Relaxed structures: Cu9Al4 with Ag on 7 of 36 Cu sites

The cell and atoms relaxed within their starting symmetry. The learned potential PET-MAD chose the sites of any additives.

The crystal (Ag7Al16Cu29), relaxed in r2SCAN:
{"group": "R3m", "cell": {"a": 12.444, "c": 15.326}, "sites": [["Ag", "3a", 0, 0, 0.6286], ["Ag", "9b", 0.0863, 0.1726, 0.2211], ["Ag", "9b", 0.2081, 0.4162, 0.2906], ["Al", "3a", 0, 0, 0.0989], ["Al", "9b", 0.1036, 0.2071, 0.7224], ["Al", "9b", 0.1534, 0.0767, 0.9523], ["Al", "9b", 0.2181, 0.4362, 0.9901], ["Al", "18c", 0.0305, 0.3449, 0.1466], ["Cu", "3a", 0, 0, 0.3459], ["Cu", "3a", 0, 0, 0.8188], ["Cu", "9b", 0.0879, 0.544, 0.5475], ["Cu", "9b", 0.0919, 0.5459, 0.2255], ["Cu", "9b", 0.1049, 0.5525, 0.0594], ["Cu", "9b", 0.111, 0.222, 0.0522], ["Cu", "9b", 0.139, 0.0695, 0.4759], ["Cu", "9b", 0.2154, 0.4307, 0.7758], ["Cu", "9b", 0.219, 0.4381, 0.4676], ["Cu", "18c", 0.0365, 0.3534, 0.6477]]}
